Relaxed point defects in Ga3AlAs4 (P-43m)

Each is one defect in a periodic cell, named by the atoms that it adds and removes. Nearby atoms may have rearranged, and its site needn't be the most stable one. Unless it was free, the lattice is the bulk crystal's, which may come from another functional.

V in place of one Al atom (Al5As24Ga18V, charge -1, atomic moments summing to 2.5 μB), relaxed in r2SCAN:
48
Lattice="-5.6701 -5.6701 5.6701 -5.6701 5.6701 5.6701 -5.6701 0 -11.3403" pbc="T T T"
As -9.955 -1.426 -7.054
As -7.074 1.413 -7.105
Al -5.66 0.012 -5.679
Ga -8.491 2.842 -5.707
Ga -8.514 -2.839 -5.647
V -11.359 5.526 -5.649
As -9.942 -4.27 -4.289
As -7.079 -1.395 -4.261
As -9.923 1.445 -4.261
Ga -11.31 -2.846 -2.861
Ga -14.128 -0.014 -2.88
Ga -5.673 -2.817 -2.836
Ga -8.507 0.02 -2.847
Ga -2.822 0.032 -2.82
Ga -11.365 2.839 -2.823
As -15.52 -1.406 -1.485
As -7.086 -4.242 -1.417
As -9.921 -1.398 -1.42
As -4.254 -1.408 -1.419
As -12.765 1.413 -1.408
As -7.084 1.431 -1.421
As -9.918 4.264 -1.427
Ga -8.504 -2.816 -0.004
Al -11.346 0.004 0.003
Al -5.669 0.009 -0.004
Ga -8.507 2.851 -0.004
As -9.919 -4.24 1.414
As -12.76 -1.412 1.417
As -7.089 -1.398 1.414
As -9.927 1.429 1.414
As -4.249 1.417 1.408
As -7.094 4.261 1.422
As -1.521 -1.44 1.504
Ga -11.337 -2.817 2.83
Ga -14.186 0.034 2.815
Ga -8.504 0.02 2.84
Ga -5.644 2.848 2.828
Ga -5.696 -2.843 2.851
Ga -2.888 -0.009 2.881
As -7.055 -4.274 4.277
As -9.924 -1.401 4.257
As -7.087 1.443 4.257
Ga -8.488 -2.848 5.641
Al -11.35 0.005 5.676
Al -5.672 0.013 5.671
Ga -8.534 2.828 5.696
As -7.057 -1.427 7.053
As -9.94 1.405 7.103

V in place of one Al atom (Al5As24Ga18V, charge +1, atomic moments summing to 1 μB), relaxed in r2SCAN:
48
Lattice="-5.6701 -5.6701 5.6701 -5.6701 5.6701 5.6701 -5.6701 0 -11.3403" pbc="T T T"
Ga -8.505 0.025 -8.502
As -7.081 1.423 -7.082
Ga -8.485 -2.814 -5.694
Al -5.666 0.004 -5.662
Ga -8.498 2.825 -5.644
As -9.944 -4.236 -4.272
As -7.084 -1.415 -4.255
As -9.914 1.403 -4.249
Ga -11.357 -2.813 -2.819
Ga -8.489 -0.002 -2.827
Ga -2.85 -0.021 -2.842
Ga -11.305 2.822 -2.828
Ga -5.674 2.838 -2.83
As -7.092 -4.243 -1.43
As -9.913 -1.414 -1.417
As -4.265 -1.415 -1.412
As -12.755 1.422 -1.42
As -7.084 1.423 -1.414
As -9.922 4.262 -1.413
Ga -8.505 -2.839 -0.003
Al -11.334 0.003 -0.006
Al -5.678 0.004 0.006
Ga -8.505 2.839 -0.003
As -9.92 -4.242 1.426
As -12.747 -1.414 1.41
As -7.096 -1.417 1.415
As -9.925 1.423 1.41
As -4.258 1.424 1.42
As -7.09 4.262 1.411
Ga -5.654 -2.815 2.816
Ga -14.164 -0.021 2.837
Ga -8.521 -0.004 2.822
Ga -11.338 2.837 2.825
Ga -5.705 2.827 2.826
As -4.246 -1.412 4.242
As -7.094 1.402 4.244
As -7.069 -4.237 4.271
As -9.928 -1.413 4.25
As -4.293 4.248 4.286
Ga -8.515 2.818 5.638
V -5.679 -5.656 5.678
Ga -8.527 -2.813 5.69
Al -11.347 0.003 5.66
Al -5.67 0.006 5.669
As -7.096 -1.408 7.096
As -9.932 1.419 7.083
As -7.06 4.236 7.061
Ga -8.505 0.026 8.499

V in place of one Al atom (Al5As24Ga18V, charge -1, atomic moments summing to 2.5 μB), relaxed in HSE06:
48
Lattice="-5.6701 -5.6701 5.6701 -5.6701 5.6701 5.6701 -5.6701 0 -11.3403" pbc="T T T"
As -7.068 1.409 -7.101
Ga -8.511 -2.838 -5.651
Al -5.66 0.005 -5.684
Ga -8.486 2.841 -5.71
V -11.357 5.531 -5.649
As -9.926 -4.257 -4.279
As -7.082 -1.394 -4.263
As -9.93 1.449 -4.264
Ga -11.308 -2.846 -2.86
Ga -5.674 -2.817 -2.835
Ga -8.515 0.02 -2.849
Ga -2.826 0.044 -2.829
Ga -11.371 2.836 -2.814
As -15.511 -1.417 -1.493
As -7.081 -4.241 -1.408
As -9.929 -1.397 -1.417
As -4.246 -1.409 -1.425
As -12.758 1.401 -1.398
As -7.084 1.426 -1.426
As -9.913 4.261 -1.427
Ga -8.503 -2.811 -0.003
Al -11.343 0.001 0.015
Al -5.665 0.005 -0.015
Ga -8.508 2.842 -0.004
As -9.927 -4.24 1.401
As -12.762 -1.412 1.423
As -7.078 -1.395 1.411
As -9.926 1.424 1.424
As -4.251 1.41 1.398
As -7.103 4.256 1.423
As -1.526 -1.45 1.516
Ga -11.335 -2.819 2.83
Ga -14.182 0.043 2.822
Ga -8.495 0.017 2.844
Ga -5.637 2.848 2.818
Ga -5.698 -2.843 2.85
Ga -2.887 -0.005 2.881
As -7.069 -4.262 4.266
As -9.929 -1.396 4.259
As -4.286 -1.419 4.286
As -7.081 1.451 4.257
Ga -8.492 -2.844 5.638
Al -11.356 -0.001 5.681
Al -5.676 0.014 5.672
Ga -8.535 2.829 5.701
As -7.06 -1.424 7.057
As -9.948 1.401 7.097
Ga -8.461 -0.01 8.462

V in place of one Al atom (Al5As24Ga18V, charge +2), relaxed in HSE06:
48
Lattice="-5.6701 -5.6701 5.6701 -5.6701 5.6701 5.6701 -5.6701 0 -11.3403" pbc="T T T"
As -7.04 -1.369 -9.968
Ga -8.52 0.058 -8.487
As -7.09 1.433 -7.07
Ga -8.479 -2.813 -5.715
Al -5.679 0.002 -5.648
Ga -8.496 2.834 -5.614
As -9.964 -4.279 -4.289
As -9.92 1.404 -4.254
As -7.093 -1.431 -4.248
As -4.248 1.418 -4.244
Ga -2.862 -0.044 -2.852
Ga -11.383 -2.81 -2.818
Ga -8.496 -0.01 -2.83
Ga -11.269 2.834 -2.821
Ga -5.673 2.822 -2.829
As -7.094 -4.253 -1.432
As -9.91 -1.432 -1.425
As -4.28 -1.409 -1.414
As -12.744 1.433 -1.433
As -7.089 1.411 -1.417
As -9.922 4.273 -1.396
Ga -8.506 -2.853 -0.002
Al -11.322 0.002 -0.019
Al -5.691 0 0.015
Ga -8.505 2.821 -0.002
As -12.731 -1.408 1.409
As -7.101 -1.432 1.423
As -9.92 1.41 1.414
As -4.272 1.433 1.429
As -7.09 4.273 1.395
Ga -5.63 -2.811 2.813
Ga -14.15 -0.045 2.847
Ga -8.517 -0.012 2.828
Ga -11.34 2.82 2.824
Ga -5.74 2.836 2.817
As -9.921 -1.43 4.248
As -4.243 -1.407 4.244
As -7.09 1.404 4.249
As -7.048 -4.283 4.29
Al -11.334 0.004 5.648
Ga -8.515 2.831 5.609
V -5.676 -5.655 5.677
Ga -8.532 -2.814 5.711
Al -5.669 0.007 5.667
As -7.098 -1.402 7.092
As -9.921 1.431 7.074
Ga -8.49 0.056 8.483
As -9.983 -1.359 9.975

V in place of one Al atom (Al5As24Ga18V, charge -2, atomic moments summing to 3 μB), relaxed in HSE06:
48
Lattice="-5.6701 -5.6701 5.6701 -5.6701 5.6701 5.6701 -5.6701 0 -11.3403" pbc="T T T"
As -7.11 -1.425 -9.887
As -9.95 -1.447 -7.058
As -7.093 1.399 -7.116
Al -5.671 0.013 -5.706
Ga -8.511 2.849 -5.725
Ga -8.516 -2.863 -5.627
As -7.073 -1.386 -4.264
As -9.933 1.442 -4.265
As -9.884 -4.283 -4.222
Ga -11.298 -2.866 -2.854
Ga -8.517 0.021 -2.854
Ga -2.855 0.037 -2.866
Ga -5.673 -2.808 -2.824
Ga -14.154 -0.065 -2.838
Ga -11.392 2.83 -2.824
As -7.062 -4.229 -1.374
As -9.934 -1.385 -1.413
As -4.237 -1.41 -1.419
As -12.77 1.386 -1.393
As -7.083 1.43 -1.434
As -9.92 4.249 -1.427
Ga -8.503 -2.789 -0.002
Al -11.351 0.004 0.023
Al -5.659 0.016 -0.024
V -0.031 0.013 0.002
Ga -8.507 2.842 -0.003
As -9.948 -4.229 1.369
As -12.77 -1.416 1.422
As -7.075 -1.372 1.401
As -9.931 1.429 1.429
As -4.239 1.398 1.399
As -7.093 4.245 1.426
Ga -5.704 -2.852 2.835
Ga -11.336 -2.813 2.821
Ga -2.857 -0.061 2.841
Ga -8.494 0.024 2.848
Ga -5.616 2.845 2.837
Ga -14.154 0.036 2.86
As -7.124 -4.258 4.194
As -9.939 -1.383 4.26
As -7.079 1.444 4.264
Ga -8.495 -2.856 5.62
Al -11.345 0.011 5.705
Al -5.673 -0.009 5.67
Ga -8.507 2.843 5.724
As -7.06 -1.45 7.057
As -9.919 1.391 7.114
As -9.91 -1.397 9.912

V in place of one Al atom (Al5As24Ga18V, charge -4, atomic moments summing to 3 μB), relaxed in HSE06:
48
Lattice="-5.6701 -5.6701 5.6701 -5.6701 5.6701 5.6701 -5.6701 0 -11.3403" pbc="T T T"
As -7.071 1.369 -7.138
As -9.932 4.244 -7.077
Al -5.662 0.02 -5.705
Ga -8.489 2.824 -5.742
Ga -8.517 -2.836 -5.621
As -7.065 -1.363 -4.252
As -9.933 1.441 -4.268
As -9.903 -4.253 -4.237
Ga -11.294 -2.843 -2.847
Ga -5.681 -2.816 -2.825
Ga -14.175 -0.092 -2.811
Ga -8.521 0.044 -2.848
Ga -2.828 0.04 -2.841
Ga -11.4 2.836 -2.832
As -7.073 -4.221 -1.371
As -9.929 -1.369 -1.396
As -4.239 -1.426 -1.42
As -12.784 1.387 -1.39
As -7.076 1.431 -1.42
As -9.922 4.245 -1.427
Ga -8.506 -2.791 0.003
Al -11.368 0.006 0.021
Al -5.649 0.005 -0.022
Ga -8.511 2.829 -0.003
As -9.941 -4.225 1.379
As -12.772 -1.428 1.417
As -7.083 -1.365 1.4
As -9.946 1.435 1.424
As -4.226 1.385 1.383
As -7.091 4.24 1.42
Ga -11.337 -2.822 2.825
Ga -5.712 -2.842 2.842
Ga -2.837 -0.091 2.808
Ga -14.174 0.044 2.837
Ga -8.497 0.046 2.844
Ga -5.611 2.832 2.826
As -7.102 -4.252 4.234
As -9.951 -1.365 4.249
As -4.276 -1.436 4.275
As -7.079 1.437 4.264
Ga -8.493 -2.831 5.614
V -5.672 -5.652 5.673
Al -11.349 0.019 5.707
Al -5.672 -0.02 5.67
Ga -8.521 2.822 5.732
As -7.065 -1.436 7.066
As -9.934 1.371 7.133
As -7.09 4.241 7.076

V in place of one Al atom (Al5As24Ga18V, charge -3, atomic moments summing to 3.3 μB), relaxed in HSE06:
48
Lattice="-5.6701 -5.6701 5.6701 -5.6701 5.6701 5.6701 -5.6701 0 -11.3403" pbc="T T T"
As -7.066 1.371 -7.131
Al -5.647 0.017 -5.7
Ga -8.497 2.813 -5.74
Ga -8.518 -2.839 -5.623
As -7.062 -1.363 -4.256
As -9.932 1.434 -4.265
As -9.914 -4.24 -4.242
Ga -11.298 -2.841 -2.845
Ga -5.671 -2.799 -2.822
Ga -14.188 -0.081 -2.809
Ga -8.514 0.032 -2.843
Ga -2.82 0.042 -2.832
Ga -11.406 2.817 -2.831
As -7.082 -4.221 -1.387
As -9.934 -1.364 -1.396
As -4.227 -1.42 -1.414
As -12.79 1.382 -1.384
As -7.074 1.436 -1.426
As -9.922 4.244 -1.438
Ga -8.505 -2.776 0.002
Al -11.365 0.009 0.029
Al -5.65 0.008 -0.031
Ga -8.507 2.846 -0.003
As -9.93 -4.223 1.388
As -12.785 -1.42 1.411
As -7.076 -1.362 1.399
As -9.941 1.437 1.424
As -4.223 1.381 1.38
As -7.09 4.241 1.434
Ga -11.344 -2.802 2.819
Ga -5.711 -2.843 2.845
Ga -2.825 -0.082 2.804
Ga -14.187 0.045 2.827
Ga -8.501 0.033 2.84
Ga -5.609 2.813 2.826
As -7.098 -4.241 4.243
As -9.954 -1.363 4.254
As -4.269 -1.438 4.27
As -7.082 1.431 4.264
As -4.259 4.222 4.259
Ga -8.496 -2.834 5.619
V -5.667 -5.66 5.668
Al -11.367 0.017 5.701
Al -5.672 -0.019 5.669
Ga -8.514 2.815 5.734
As -7.07 -1.438 7.069
As -9.943 1.374 7.129
As -7.083 4.226 7.075
